Relaxed surfaces of Zr5N2 (C2/c)

Miller indices refer to the conventional cell with roughly a = 14.3 Å, b = 5.5 Å, c = 6.2 Å, beta = 104.1°. A slab's termination, or an adsorbate's site, needn't be the most stable one. Unless it was free, the lattice is the bulk crystal's, which may come from another functional.

A (201) slab (12 N and 30 Zr atoms), relaxed in PBEsol:
42
Lattice="5.4817 0 0 2.7409 10.5553 0 0 0 26.8337" pbc="T T F"
Zr 0.263 0.674 7.709
N 3.996 1.817 7.86
Zr 2.505 3.267 8.063
Zr 5.731 5.691 8.496
Zr 2.504 8.325 8.735
N 4.091 9.709 8.892
Zr 3.085 0.452 9.241
Zr 5.121 2.848 9.585
N 1.374 4.287 9.699
Zr 3.166 5.613 10.065
Zr 5.026 8.123 10.337
Zr 0.295 0.076 10.712
N 4.035 1.416 11.009
Zr 2.337 2.835 11.191
Zr 5.88 5.21 11.567
N 4.162 6.616 11.805
Zr 2.397 7.949 12.06
Zr 5.908 10.437 12.438
Zr 5.108 2.423 12.713
N 1.395 3.765 13.018
Zr 3.122 5.173 13.224
Zr 5.101 7.524 13.61
N 6.828 8.932 13.816
Zr 3.115 10.274 14.121
Zr 2.315 2.26 14.396
Zr 5.826 4.748 14.773
N 4.06 6.081 15.028
Zr 2.342 7.487 15.266
Zr 5.886 9.862 15.643
N 1.447 0.725 15.825
Zr 5.187 2.065 16.122
Zr 3.196 4.573 16.497
Zr 5.057 7.083 16.768
N 6.849 8.41 17.135
Zr 3.101 9.848 17.249
Zr 2.397 1.689 17.593
N 4.132 2.988 17.942
Zr 5.718 4.372 18.099
Zr 2.491 7.006 18.337
Zr 5.717 9.43 18.77
N 1.486 0.324 18.974
Zr 5.219 1.467 19.125

A (311) slab (16 N and 40 Zr atoms), relaxed in PBEsol:
56
Lattice="8.2596 0 0 -4.1239 10.0956 0 0 0 26.327" pbc="T T F"
Zr 2.337 0.618 8.477
Zr 1.696 6.036 8.486
Zr 4.105 8.373 8.47
Zr 5.028 2.35 8.606
Zr -0.976 4.194 8.591
N 2.108 7.941 8.675
N -2.133 8.782 8.651
Zr -1.169 7.138 9.422
Zr 1.035 9.501 9.49
Zr 7.75 1.235 9.59
Zr 4.539 5.258 9.56
Zr 1.935 3.3 9.652
N 2.454 5.314 10.344
N 1.585 1.285 10.384
N 5.68 1.334 10.413
N -1.662 5.226 10.387
Zr 2.746 7.383 11.137
Zr -2.702 9.304 11.122
Zr 0.375 5.245 11.248
Zr 3.643 1.42 11.315
Zr 6.211 3.262 11.372
Zr -2.47 6.351 12.165
Zr 6.46 0.318 12.265
Zr 3.192 4.312 12.251
Zr 0.007 8.295 12.258
Zr 0.806 2.139 12.36
N 2.097 8.343 13.087
N -2.071 8.363 13.081
N 2.844 2.295 13.24
N 7.012 2.276 13.246
Zr 4.135 8.5 13.967
Zr 2.604 0.225 14.062
Zr 4.933 2.344 14.069
Zr 1.749 6.327 14.076
Zr -0.849 4.288 14.162
Zr -1.271 7.377 14.955
Zr 1.298 9.218 15.012
Zr 4.566 5.394 15.079
Zr 7.643 1.335 15.205
Zr 2.194 3.256 15.19
N -1.657 5.413 15.94
N -0.739 9.305 15.914
N 3.356 9.354 15.943
N 2.486 5.325 15.983
Zr 3.006 7.339 16.675
Zr -2.809 9.403 16.737
Zr 3.906 1.138 16.837
Zr 0.401 5.381 16.767
Zr 6.11 3.501 16.905
N 7.074 1.856 17.676
N 2.833 2.698 17.652
Zr -2.343 6.445 17.736
Zr -0.087 8.289 17.721
Zr 3.244 4.603 17.841
Zr 2.604 10.021 17.85
Zr 0.836 2.266 17.857
